Relaxed point defects in MoSi2 (P6222)

Each is one defect in a periodic cell, named by the atoms that it adds and removes. Nearby atoms may have rearranged, and its site needn't be the most stable one. Unless it was free, the lattice is the bulk crystal's, which may come from another functional.

One interstitial Mo atom (Mo25Si48, charge +2), loosely relaxed in r2SCAN:
73
Lattice="0 -7.9399 -6.5765 0 -7.9399 6.5765 -9.1682 0 -6.5765" pbc="T T T"
Si -8.09 -8.608 -10.962
Mo -8.042 -9.917 -8.8
Si -8.05 -7.292 -8.771
Mo -5.739 -5.984 -8.762
Si -5.703 -8.659 -8.696
Si -8.042 -4.61 -8.727
Si -7.14 -13.172 -6.771
Si -6.882 -10.566 -6.609
Si -9.154 -9.24 -6.589
Si -4.574 -9.191 -6.585
Mo -6.874 -7.931 -6.582
Mo -2.281 -7.93 -6.564
Si -9.158 -6.636 -6.579
Si -4.568 -6.639 -6.577
Si -6.881 -5.282 -6.588
Mo -9.16 -3.97 -6.566
Mo -4.567 -3.988 -6.549
Si -6.911 -2.662 -6.525
Mo -5.286 -13.581 -5.453
Si -8.151 -11.133 -4.457
Mo -8.046 -13.884 -4.395
Si -3.503 -11.341 -4.423
Mo -5.756 -9.867 -4.402
Mo -1.15 -9.923 -4.4
Si -8.023 -8.559 -4.377
Si -3.452 -8.632 -4.432
Si -5.714 -7.263 -4.393
Si -1.133 -7.287 -4.38
Mo -8.007 -5.955 -4.401
Mo -3.43 -5.947 -4.4
Si -5.746 -4.645 -4.393
Si -1.16 -4.618 -4.386
Si -8.02 -3.322 -4.397
Si -3.403 -3.324 -4.369
Mo -5.725 -2.035 -4.367
Si -5.797 -15.461 -4.201
Si -6.192 -12.206 -3.877
Si -3.307 -7.334 -2.368
Si -8.072 -4.592 -2.281
Si -3.452 -15.284 -2.151
Mo -1.096 -13.903 -2.17
Si -3.399 -12.577 -2.183
Si -1.196 -11.263 -2.222
Mo -8.003 -9.903 -2.171
Mo -3.444 -9.948 -2.228
Si -5.719 -8.571 -2.227
Si -1.091 -8.61 -2.196
Si -8.044 -7.276 -2.175
Mo -5.756 -5.964 -2.199
Mo -1.138 -5.947 -2.19
Si -3.388 -4.615 -2.212
Si -5.813 -3.329 -2.236
Si -1.17 -3.311 -2.177
Mo -3.395 -1.963 -2.206
Si -5.688 -11.077 -1.989
Si -4.466 -7.107 -0.412
Mo -4.569 -3.778 -0.187
Si -0.026 -14.603 0.009
Si -2.292 -13.214 -0.013
Mo -0.034 -11.873 -0.027
Si -2.272 -10.617 -0.011
Mo -2.252 -7.999 -0.01
Mo -6.866 -7.942 0.048
Si -2.376 -5.287 0.024
Si -2.282 -2.673 0.012
Si -0.011 -1.298 -0.013
Si -4.556 -9.391 0.057
Mo -1.134 -9.928 2.189
Si -3.408 -8.624 2.22
Si -1.062 -7.313 2.208
Si -1.16 -4.632 2.173
Mo -3.262 -6.059 2.342
Si -1.116 -8.593 4.391

One interstitial Mo atom (Mo25Si48, charge -2), loosely relaxed in r2SCAN:
73
Lattice="0 -7.9399 -6.5765 0 -7.9399 6.5765 -9.1682 0 -6.5765" pbc="T T T"
Mo -9.163 -7.929 -11.737
Si -7.41 -8.645 -10.686
Si -8.09 -7.272 -8.767
Mo -5.7 -5.946 -8.76
Si -7.97 -4.598 -8.77
Mo -7.963 -9.942 -8.704
Si -5.693 -8.582 -8.738
Si -9.012 -14.373 -6.819
Si -6.824 -13.192 -6.587
Mo -4.583 -11.909 -6.569
Si -6.861 -10.621 -6.571
Si -4.618 -9.246 -6.605
Mo -2.426 -8.009 -6.617
Mo -6.893 -7.923 -6.576
Si -4.606 -6.654 -6.598
Si -9.163 -6.648 -6.574
Si -6.881 -5.255 -6.592
Mo -9.163 -3.992 -6.603
Si -6.87 -2.635 -6.572
Si -5.588 -15.115 -4.428
Si -5.734 -12.525 -4.363
Si -8.002 -11.254 -4.385
Si -3.439 -11.293 -4.364
Mo -5.751 -9.914 -4.396
Si -3.583 -8.703 -4.417
Si -8.049 -8.589 -4.403
Si -5.749 -7.278 -4.402
Mo -8.033 -5.941 -4.394
Mo -3.569 -5.89 -4.399
Si -1.125 -4.683 -4.407
Si -5.798 -4.596 -4.401
Si -8.046 -3.256 -4.411
Si -3.374 -3.344 -4.4
Mo -5.601 -2.052 -4.404
Mo -7.886 -13.773 -4.325
Mo -1.291 -10.036 -4.324
Si -1.757 -7.241 -4.113
Si -3.478 -15.238 -2.198
Mo -1.162 -13.891 -2.236
Si -3.425 -12.582 -2.175
Si -1.21 -11.282 -2.192
Si -5.75 -11.24 -2.175
Mo -8.013 -9.929 -2.233
Mo -3.479 -9.94 -2.179
Si -5.697 -8.584 -2.195
Si -1.088 -8.607 -2.188
Si -8.004 -7.314 -2.236
Si -3.48 -7.304 -2.165
Mo -5.706 -5.937 -2.226
Si -7.965 -4.597 -2.222
Si -3.447 -4.607 -2.191
Si -5.727 -3.337 -2.193
Si -1.208 -3.344 -2.221
Mo -3.468 -2.003 -2.226
Mo -1.212 -5.942 -2.127
Si -0.157 -1.5 -0.235
Si -2.298 -13.246 0.005
Mo -4.584 -11.914 -0.009
Mo -0.005 -11.887 -0.027
Si -2.289 -10.627 -0.012
Si -4.564 -9.225 -0.022
Si -0.005 -9.23 0.001
Mo -2.275 -7.956 0.003
Mo -6.736 -7.87 -0.041
Si -4.549 -6.634 -0.032
Si -2.309 -5.259 0.007
Si -2.343 -2.687 -0.011
Mo -1.138 -9.938 2.183
Si -3.422 -8.602 2.174
Si -1.121 -7.291 2.173
Mo -3.423 -5.966 2.181
Si -1.169 -4.62 2.193
Si -1.168 -8.569 4.341

One interstitial Mo atom (Mo25Si48, charge -4), loosely relaxed in r2SCAN:
73
Lattice="0 -7.9399 -6.5765 0 -7.9399 6.5765 -9.1682 0 -6.5765" pbc="T T T"
Mo -8.769 -7.98 -12.538
Si -7.78 -8.526 -10.607
Si -5.681 -8.555 -8.765
Mo -8.001 -9.974 -8.712
Si -8.041 -7.221 -8.658
Mo -5.667 -5.913 -8.686
Si -7.941 -4.575 -8.72
Mo -2.371 -7.982 -6.67
Mo -4.597 -11.925 -6.551
Si -4.606 -9.227 -6.584
Mo -6.858 -7.937 -6.557
Si -4.548 -6.666 -6.571
Mo -9.164 -4.083 -6.579
Si -6.872 -13.297 -6.486
Si -6.824 -10.62 -6.526
Si -9.146 -9.194 -6.547
Si -9.148 -6.652 -6.544
Si -6.842 -5.238 -6.545
Si -6.889 -2.572 -6.545
Mo -9.072 -11.726 -6.352
Si -5.715 -15.125 -4.471
Mo -1.17 -9.977 -4.39
Mo -5.68 -9.895 -4.365
Si -3.416 -8.588 -4.388
Si -5.694 -7.259 -4.381
Si -1.171 -7.252 -4.354
Mo -7.984 -5.965 -4.388
Mo -3.407 -5.948 -4.402
Si -5.758 -4.589 -4.367
Si -8.006 -3.295 -4.387
Si -3.391 -3.317 -4.373
Si -5.734 -12.554 -4.33
Si -3.423 -11.278 -4.342
Si -7.917 -11.223 -4.292
Si -8.016 -8.573 -4.347
Si -1.137 -4.62 -4.35
Mo -5.714 -1.976 -4.347
Mo -7.912 -13.771 -4.182
Mo -1.182 -13.944 -2.41
Si -5.576 -8.588 -2.258
Si -3.504 -15.233 -2.219
Si -3.396 -12.565 -2.192
Si -1.122 -11.285 -2.17
Mo -8.038 -9.949 -2.18
Mo -3.37 -9.941 -2.218
Si -1.091 -8.611 -2.226
Si -3.404 -7.279 -2.2
Mo -1.168 -5.97 -2.171
Mo -5.683 -5.921 -2.233
Si -3.444 -4.631 -2.206
Si -1.197 -3.356 -2.226
Si -5.758 -3.341 -2.167
Mo -3.496 -2.03 -2.206
Si -5.717 -11.227 -2.144
Si -8.076 -7.284 -2.136
Si -8.051 -4.64 -2.126
Si -0.142 -13.965 -0.288
Si -0.5 -1.8 -0.32
Mo -6.517 -7.945 -0.189
Si -2.34 -13.167 -0.021
Mo -4.543 -11.869 0.039
Si -2.234 -10.583 0.011
Si -4.483 -9.278 -0.008
Mo -2.238 -7.954 -0.007
Si -4.5 -6.627 -0.032
Si -2.302 -5.301 -0.005
Si -2.502 -2.763 0.027
Si -1.124 -7.32 2.142
Mo -1.187 -9.887 2.234
Si -3.449 -8.575 2.192
Mo -3.476 -5.941 2.174
Si -1.193 -4.601 2.163
Si -1.131 -8.535 4.307

One interstitial Mo atom (Mo25Si48, charge +1, atomic moments summing to 0.8 μB), relaxed in r2SCAN:
73
Lattice="0 -7.9399 -6.5765 0 -7.9399 6.5765 -9.1682 0 -6.5765" pbc="T T T"
Si -8.088 -8.594 -10.971
Mo -8.036 -9.916 -8.803
Si -8.055 -7.295 -8.765
Mo -5.735 -5.98 -8.765
Si -5.704 -8.656 -8.699
Si -8.049 -4.606 -8.739
Si -7.154 -13.188 -6.771
Si -6.878 -10.57 -6.603
Si -9.152 -9.241 -6.588
Si -4.57 -9.193 -6.591
Mo -6.869 -7.93 -6.579
Mo -2.283 -7.93 -6.563
Si -9.157 -6.64 -6.576
Si -4.567 -6.64 -6.58
Si -6.882 -5.277 -6.594
Mo -9.157 -3.971 -6.565
Mo -4.568 -3.987 -6.552
Si -6.913 -2.659 -6.534
Mo -5.329 -13.598 -5.45
Si -8.15 -11.143 -4.455
Si -3.5 -11.339 -4.418
Mo -5.747 -9.851 -4.399
Mo -1.148 -9.923 -4.396
Si -8.022 -8.563 -4.376
Si -3.451 -8.627 -4.432
Si -5.708 -7.265 -4.387
Si -1.131 -7.28 -4.375
Mo -8.005 -5.956 -4.402
Mo -3.431 -5.945 -4.401
Si -5.746 -4.645 -4.392
Si -1.163 -4.62 -4.378
Si -8.016 -3.319 -4.398
Si -3.403 -3.324 -4.37
Mo -5.728 -2.039 -4.37
Mo -8.07 -13.862 -4.342
Si -5.814 -15.467 -4.206
Si -6.179 -12.195 -3.887
Si -3.309 -7.334 -2.361
Si -8.069 -4.592 -2.281
Si -3.449 -15.278 -2.163
Mo -1.096 -13.903 -2.165
Si -3.402 -12.584 -2.192
Si -1.194 -11.265 -2.22
Mo -8.025 -9.916 -2.179
Mo -3.439 -9.947 -2.23
Si -5.714 -8.573 -2.213
Si -1.089 -8.613 -2.198
Si -8.052 -7.28 -2.178
Mo -5.751 -5.963 -2.194
Mo -1.156 -5.952 -2.176
Si -3.395 -4.616 -2.204
Si -5.806 -3.328 -2.228
Si -1.17 -3.31 -2.177
Mo -3.395 -1.962 -2.211
Si -5.692 -11.079 -1.995
Si -4.447 -7.091 -0.393
Mo -4.564 -3.778 -0.17
Si -0.017 -14.613 0.019
Si -2.29 -13.213 -0.013
Mo -0.04 -11.874 -0.027
Si -2.273 -10.615 -0.012
Mo -6.851 -7.972 -0.007
Mo -2.235 -8.003 -0.008
Si -2.368 -5.287 0.021
Si -2.279 -2.671 0.012
Si -0.005 -1.298 -0.018
Si -4.557 -9.38 0.052
Mo -1.136 -9.929 2.184
Si -3.408 -8.619 2.21
Si -1.064 -7.312 2.213
Si -1.156 -4.629 2.173
Mo -3.254 -6.054 2.319
Si -1.123 -8.596 4.392

One interstitial Mo atom (Mo25Si48, charge -1, atomic moments summing to 0.8 μB), loosely relaxed in r2SCAN:
73
Lattice="0 -7.9399 -6.5765 0 -7.9399 6.5765 -9.1682 0 -6.5765" pbc="T T T"
Si -7.722 -8.947 -10.91
Si -8.061 -7.289 -8.878
Si -5.718 -8.564 -8.798
Mo -5.696 -5.943 -8.758
Mo -7.973 -9.957 -8.732
Si -7.964 -4.559 -8.738
Si -8.957 -14.355 -6.928
Si -4.634 -9.248 -6.679
Mo -9.164 -11.877 -6.629
Si -6.85 -10.619 -6.576
Si -9.143 -9.25 -6.552
Mo -2.402 -7.985 -6.584
Mo -6.89 -7.921 -6.599
Si -9.148 -6.654 -6.612
Si -4.599 -6.64 -6.601
Si -6.872 -5.264 -6.598
Mo -9.161 -3.98 -6.593
Si -6.863 -2.655 -6.581
Si -6.786 -13.165 -6.547
Mo -0.045 -7.49 -4.994
Si -3.699 -8.778 -4.509
Si -5.698 -15.159 -4.398
Si -5.666 -12.489 -4.365
Si -3.397 -11.306 -4.372
Si -8.029 -11.182 -4.367
Mo -5.778 -9.898 -4.393
Si -8.037 -8.595 -4.403
Si -5.753 -7.262 -4.409
Mo -8.018 -5.956 -4.4
Mo -3.542 -5.898 -4.398
Si -1.113 -4.725 -4.429
Si -5.751 -4.616 -4.396
Si -8.036 -3.402 -4.387
Si -3.362 -3.344 -4.403
Mo -5.649 -2.03 -4.396
Mo -7.813 -13.603 -4.304
Mo -1.216 -10.019 -4.321
Si -1.953 -7.587 -3.947
Mo -1.173 -13.887 -2.265
Si -7.985 -7.326 -2.277
Si -3.47 -15.234 -2.206
Si -3.431 -12.578 -2.175
Si -1.224 -11.302 -2.199
Si -5.748 -11.226 -2.178
Mo -8.031 -9.883 -2.167
Mo -3.479 -9.927 -2.193
Si -5.696 -8.58 -2.184
Mo -1.193 -5.99 -2.196
Mo -5.702 -5.934 -2.205
Si -7.945 -4.612 -2.199
Si -3.421 -4.605 -2.205
Si -5.718 -3.331 -2.2
Si -1.172 -3.343 -2.232
Mo -3.436 -1.987 -2.234
Si -1.05 -8.674 -2.089
Si -3.516 -7.281 -2.113
Si -2.274 -13.258 0.008
Mo -4.578 -11.904 -0.007
Si -2.281 -10.625 -0.005
Si -4.57 -9.227 -0.017
Mo -2.275 -7.956 0.013
Mo -6.775 -7.893 -0.049
Si -4.57 -6.637 0.015
Si -2.289 -5.273 -0.017
Mo -4.546 -3.936 -0.013
Si -2.283 -2.675 -0.041
Si -0.078 -1.327 -0.035
Mo -1.126 -9.928 2.182
Si -3.451 -8.587 2.179
Si -1.113 -7.31 2.174
Mo -3.434 -5.957 2.166
Si -1.173 -4.626 2.164
Si -1.143 -8.585 4.399

One interstitial Mo atom (Mo25Si48, charge -3, atomic moments summing to 0.9 μB), loosely relaxed in r2SCAN:
73
Lattice="0 -7.9399 -6.5765 0 -7.9399 6.5765 -9.1682 0 -6.5765" pbc="T T T"
Mo -9.009 -7.716 -11.574
Si -7.5 -9.052 -10.645
Si -5.782 -8.644 -8.818
Si -8.077 -7.312 -8.835
Mo -5.725 -5.981 -8.801
Si -7.982 -4.58 -8.745
Mo -8.087 -9.918 -8.544
Si -9.009 -14.381 -6.845
Si -6.81 -13.2 -6.567
Mo -4.569 -11.882 -6.583
Si -4.632 -9.226 -6.636
Mo -2.368 -7.98 -6.576
Mo -6.901 -7.902 -6.552
Si -9.157 -6.632 -6.601
Si -4.61 -6.641 -6.62
Si -6.875 -5.279 -6.604
Mo -9.158 -3.972 -6.601
Si -6.847 -2.666 -6.615
Si -6.86 -10.639 -6.545
Mo -5.487 -2.014 -4.607
Si -5.702 -15.218 -4.445
Si -5.699 -12.515 -4.38
Si -3.42 -11.287 -4.378
Si -8.018 -11.198 -4.371
Mo -5.756 -9.903 -4.39
Si -3.624 -8.715 -4.432
Si -8.048 -8.58 -4.393
Si -5.743 -7.251 -4.41
Mo -8.037 -5.926 -4.385
Mo -3.537 -5.903 -4.403
Si -1.122 -4.713 -4.408
Si -5.756 -4.572 -4.419
Si -8.06 -3.378 -4.381
Si -3.362 -3.349 -4.418
Mo -7.866 -13.644 -4.301
Mo -1.247 -10.014 -4.296
Si -1.797 -7.416 -4.074
Si -8.02 -7.299 -2.254
Si -3.493 -15.251 -2.218
Mo -1.182 -13.901 -2.24
Si -3.427 -12.6 -2.201
Si -5.751 -11.253 -2.189
Si -1.228 -11.293 -2.168
Mo -8.023 -9.899 -2.204
Mo -3.481 -9.943 -2.187
Si -5.688 -8.569 -2.22
Si -3.485 -7.278 -2.157
Mo -1.221 -5.951 -2.17
Mo -5.698 -5.907 -2.241
Si -7.951 -4.583 -2.174
Si -3.451 -4.595 -2.203
Si -5.751 -3.265 -2.239
Si -1.203 -3.338 -2.223
Mo -3.467 -1.978 -2.212
Si -1.107 -8.622 -2.125
Mo -4.574 -11.98 -0.06
Si -4.532 -9.175 -0.089
Mo -6.756 -7.873 -0.125
Si -0.061 -1.405 -0.082
Si -2.293 -13.247 0.007
Mo -0.018 -11.923 -0.001
Si -2.295 -10.638 -0.003
Mo -2.272 -7.918 0.004
Si -4.572 -6.61 -0.019
Si -2.304 -5.25 -0.012
Si -2.298 -2.665 -0.019
Si -0.039 -9.202 0.059
Mo -1.144 -9.927 2.193
Si -3.425 -8.572 2.158
Si -1.128 -7.29 2.181
Mo -3.44 -5.951 2.163
Si -1.183 -4.618 2.184
Si -1.14 -8.581 4.394

One interstitial Si atom (Mo24Si49, charge -2), loosely relaxed in r2SCAN:
73
Lattice="0 -7.9399 -6.5765 0 -7.9399 6.5765 -9.1682 0 -6.5765" pbc="T T T"
Si -9.154 -7.855 -12.232
Si -7.728 -8.55 -10.717
Si -5.687 -8.58 -8.753
Si -7.959 -4.627 -8.757
Mo -8.011 -9.948 -8.75
Si -8.068 -7.253 -8.717
Mo -5.693 -5.953 -8.732
Si -8.942 -14.096 -6.976
Mo -4.582 -11.895 -6.57
Si -6.841 -10.585 -6.557
Si -4.595 -9.245 -6.582
Mo -2.348 -7.999 -6.587
Mo -6.885 -7.943 -6.574
Si -9.164 -6.673 -6.564
Si -4.57 -6.654 -6.579
Si -6.862 -5.259 -6.58
Mo -9.144 -4.019 -6.606
Si -6.882 -2.659 -6.583
Si -6.802 -13.138 -6.537
Mo -4.565 -3.972 -6.536
Mo -9.08 -11.799 -6.407
Si -5.674 -15.16 -4.402
Mo -5.706 -9.916 -4.365
Si -8.035 -8.609 -4.399
Si -3.506 -8.643 -4.376
Si -5.716 -7.288 -4.385
Mo -8.01 -5.964 -4.418
Mo -3.439 -5.967 -4.4
Si -1.141 -4.656 -4.362
Si -5.782 -4.604 -4.388
Si -8.047 -3.301 -4.401
Si -3.395 -3.343 -4.383
Mo -5.738 -1.975 -4.395
Mo -7.955 -13.849 -4.302
Si -5.73 -12.549 -4.341
Si -7.952 -11.251 -4.34
Si -3.421 -11.267 -4.332
Mo -1.23 -9.98 -4.319
Si -1.448 -7.322 -4.131
Mo -1.15 -13.976 -2.378
Si -8.06 -7.331 -2.269
Si -3.467 -15.244 -2.205
Si -3.4 -12.59 -2.176
Si -5.731 -11.251 -2.157
Si -1.171 -11.305 -2.159
Mo -8.012 -9.962 -2.219
Si -5.711 -8.588 -2.183
Si -3.481 -7.298 -2.17
Mo -5.701 -5.925 -2.232
Si -8.034 -4.61 -2.204
Si -3.454 -4.623 -2.191
Si -1.217 -3.352 -2.221
Si -5.757 -3.326 -2.188
Mo -3.491 -2.014 -2.222
Mo -3.465 -9.943 -2.143
Si -1.125 -8.657 -2.14
Mo -1.188 -5.966 -2.146
Si -0.302 -1.663 -0.289
Si -2.238 -13.209 -0.028
Si -2.271 -10.63 0.017
Si -4.591 -9.221 0
Si 0 -9.221 0.025
Mo -2.288 -7.951 0.007
Mo -6.793 -7.846 -0.038
Si -4.588 -6.632 -0.019
Si -2.323 -5.283 0.008
Si -2.398 -2.714 0.027
Si -1.137 -7.325 2.145
Mo -1.179 -9.905 2.209
Si -3.46 -8.587 2.188
Mo -3.491 -5.947 2.166
Si -1.191 -4.606 2.167
Si -1.153 -8.566 4.314

One interstitial Si atom (Mo24Si49, charge -4), relaxed in r2SCAN:
73
Lattice="0 -7.9399 -6.5765 0 -7.9399 6.5765 -9.1682 0 -6.5765" pbc="T T T"
Si -9.154 -7.959 -11.893
Si -7.543 -8.617 -10.583
Si -5.739 -8.641 -8.786
Si -8.072 -7.282 -8.677
Mo -5.714 -5.964 -8.746
Si -7.971 -4.644 -8.749
Mo -8.089 -9.905 -8.583
Si -8.948 -14.321 -6.823
Mo -2.391 -8.01 -6.659
Si -6.795 -13.205 -6.57
Si -6.862 -10.637 -6.551
Si -4.613 -9.256 -6.615
Si -4.619 -6.674 -6.628
Si -6.867 -5.242 -6.578
Mo -9.142 -3.936 -6.55
Si -6.874 -2.64 -6.615
Mo -6.899 -7.951 -6.539
Si -9.14 -6.657 -6.523
Mo -3.569 -6 -4.555
Mo -5.598 -1.939 -4.566
Si -5.616 -15.191 -4.435
Si -5.742 -12.573 -4.357
Si -7.998 -11.311 -4.37
Si -3.433 -11.25 -4.358
Mo -5.737 -9.948 -4.385
Si -8.05 -8.599 -4.388
Si -3.555 -8.625 -4.423
Si -5.734 -7.301 -4.411
Mo -8.035 -5.93 -4.389
Si -1.184 -4.698 -4.358
Si -5.776 -4.553 -4.43
Si -3.396 -3.381 -4.43
Si -7.983 -3.237 -4.362
Mo -7.905 -13.893 -4.318
Mo -1.284 -9.924 -4.318
Si -1.611 -7.264 -4.029
Mo -5.701 -5.913 -2.264
Mo -3.474 -2.019 -2.258
Si -3.501 -15.253 -2.217
Mo -1.146 -13.886 -2.235
Si -3.42 -12.569 -2.189
Si -5.758 -11.254 -2.187
Si -1.204 -11.241 -2.172
Mo -8.028 -9.939 -2.235
Mo -3.46 -9.923 -2.173
Si -5.675 -8.568 -2.219
Si -8.019 -7.314 -2.25
Si -3.432 -7.241 -2.213
Si -3.426 -4.651 -2.23
Si -7.966 -4.566 -2.204
Si -1.207 -3.372 -2.202
Si -5.751 -3.283 -2.238
Si -1.103 -8.599 -2.105
Mo -1.088 -5.982 -2.017
Si -0.236 -1.568 -0.257
Mo -4.584 -11.911 -0.054
Si -4.548 -9.205 -0.059
Mo -6.763 -7.853 -0.091
Si -2.295 -13.235 -0.037
Mo -0.022 -11.948 0.026
Si -2.3 -10.636 -0.001
Mo -2.269 -7.926 0.033
Si -4.556 -6.621 -0.045
Si -2.306 -5.245 0.024
Mo -4.579 -3.968 -0.014
Si -2.377 -2.677 0.01
Si -0.033 -9.219 0.055
Mo -1.139 -9.948 2.188
Si -3.435 -8.575 2.165
Si -1.121 -7.279 2.185
Mo -3.441 -5.937 2.191
Si -1.173 -4.568 2.206
Si -1.162 -8.563 4.325

Mo in place of one Si atom (Mo25Si47, charge -2, atomic moments summing to 3.4 μB), loosely relaxed in r2SCAN:
72
Lattice="0 -7.9399 -6.5765 0 -7.9399 6.5765 -9.1682 0 -6.5765" pbc="T T T"
Si -8.053 -8.576 -10.995
Mo -8.021 -9.928 -8.786
Si -5.719 -8.607 -8.771
Si -8.058 -7.308 -8.773
Mo -5.723 -5.952 -8.768
Si -7.989 -4.617 -8.754
Si -6.936 -13.253 -6.578
Mo -4.585 -11.914 -6.57
Si -6.873 -10.62 -6.581
Si -4.609 -9.257 -6.583
Mo -2.401 -7.996 -6.593
Mo -6.886 -7.943 -6.582
Si -4.587 -6.654 -6.587
Si -9.16 -6.641 -6.587
Si -6.877 -5.28 -6.582
Mo -9.167 -3.99 -6.579
Si -6.854 -2.677 -6.572
Si -9.166 -1.285 -6.568
Si -5.689 -15.242 -4.367
Si -5.753 -12.568 -4.392
Si -3.43 -11.26 -4.394
Si -7.998 -11.243 -4.372
Mo -5.742 -9.923 -4.38
Mo -1.142 -9.944 -4.392
Si -8.039 -8.595 -4.385
Si -3.457 -8.591 -4.385
Si -5.718 -7.291 -4.39
Si -1.13 -7.291 -4.424
Mo -8.012 -5.964 -4.397
Mo -3.455 -5.949 -4.392
Si -1.149 -4.652 -4.408
Si -5.74 -4.624 -4.387
Si -8.001 -3.331 -4.382
Si -3.417 -3.326 -4.393
Mo -5.714 -2.003 -4.385
Mo -7.978 -13.872 -4.304
Mo -1.2 -13.857 -2.307
Si -3.484 -15.242 -2.219
Si -3.427 -12.563 -2.2
Si -5.754 -11.264 -2.196
Si -1.183 -11.25 -2.216
Mo -8.028 -9.938 -2.191
Mo -3.44 -9.924 -2.204
Si -5.699 -8.596 -2.185
Si -1.124 -8.585 -2.213
Si -8.005 -7.301 -2.209
Si -3.463 -7.288 -2.199
Mo -5.717 -5.953 -2.2
Mo -1.156 -5.964 -2.2
Si -8.032 -4.665 -2.176
Si -3.417 -4.621 -2.201
Si -5.766 -3.33 -2.196
Si -1.173 -3.324 -2.205
Mo -3.456 -2.005 -2.205
Mo 0 -14.604 -0.071
Si -2.268 -13.227 -0.02
Mo -4.575 -11.914 -0.002
Mo 0.001 -11.816 0.01
Si -2.276 -10.612 -0.006
Si -4.567 -9.252 -0.003
Si -0.009 -9.236 -0.012
Mo -6.781 -7.996 0.032
Mo -2.281 -7.945 -0.005
Si -4.572 -6.652 -0.006
Si -2.302 -5.281 -0.019
Si -2.295 -2.677 -0.019
Mo -1.151 -9.914 2.197
Si -3.442 -8.605 2.188
Si -1.124 -7.313 2.183
Mo -3.453 -5.959 2.167
Si -1.179 -4.61 2.156
Si -1.099 -8.571 4.425

Mo in place of one Si atom (Mo25Si47, charge -4), loosely relaxed in r2SCAN:
72
Lattice="0 -7.9399 -6.5765 0 -7.9399 6.5765 -9.1682 0 -6.5765" pbc="T T T"
Si -8.082 -8.52 -11.04
Mo -7.992 -9.889 -8.825
Si -5.721 -8.611 -8.783
Si -8.043 -7.311 -8.772
Mo -5.682 -5.954 -8.732
Si -7.963 -4.592 -8.717
Mo -2.422 -8.029 -6.67
Si -6.984 -13.276 -6.588
Si -6.884 -10.616 -6.585
Si -4.605 -9.276 -6.597
Si -9.146 -9.238 -6.565
Mo -6.883 -7.95 -6.573
Si -4.576 -6.679 -6.588
Si -9.148 -6.641 -6.574
Si -6.869 -5.276 -6.566
Mo -9.167 -3.989 -6.567
Si -6.859 -2.656 -6.57
Si -1.034 -4.735 -4.453
Si -5.734 -12.558 -4.397
Si -8.009 -11.257 -4.377
Si -3.423 -11.256 -4.409
Mo -1.148 -9.951 -4.406
Mo -5.737 -9.923 -4.374
Si -3.469 -8.611 -4.409
Si -5.712 -7.282 -4.377
Mo -8.001 -5.965 -4.39
Mo -3.407 -5.967 -4.398
Si -5.728 -4.617 -4.388
Si -7.988 -3.309 -4.398
Si -3.383 -3.346 -4.411
Mo -5.694 -2.005 -4.406
Si -5.67 -15.23 -4.343
Si -8.025 -8.563 -4.332
Si -1.264 -7.368 -4.278
Mo -7.894 -13.839 -4.219
Mo -1.189 -13.882 -2.296
Si -3.489 -15.25 -2.226
Si -3.428 -12.566 -2.218
Si -5.749 -11.25 -2.188
Si -1.188 -11.243 -2.231
Mo -8.025 -9.924 -2.183
Mo -3.447 -9.919 -2.209
Si -5.733 -8.578 -2.178
Si -1.105 -8.616 -2.172
Si -3.47 -7.29 -2.19
Mo -1.167 -5.964 -2.165
Mo -5.712 -5.939 -2.207
Si -7.995 -4.627 -2.209
Si -3.414 -4.628 -2.212
Si -5.751 -3.315 -2.207
Si -1.176 -3.349 -2.214
Mo -3.47 -2.024 -2.241
Si -8.155 -7.249 -1.986
Si -2.27 -13.188 -0.105
Mo -0.021 -11.779 -0.111
Si -2.289 -2.657 -0.051
Mo -4.566 -11.913 0.006
Si -2.28 -10.604 -0.019
Si -4.57 -9.238 -0.01
Mo -2.273 -7.948 0.004
Si -4.576 -6.639 -0.004
Si -2.306 -5.265 -0.014
Mo -4.586 -3.968 -0.008
Si -0.007 -1.183 -0.034
Mo -6.767 -7.958 0.054
Mo -0.176 -14.571 0.372
Mo -1.136 -9.928 2.196
Si -3.44 -8.604 2.175
Si -1.11 -7.309 2.183
Mo -3.445 -5.947 2.162
Si -1.165 -4.619 2.167
Si -1.123 -8.589 4.388
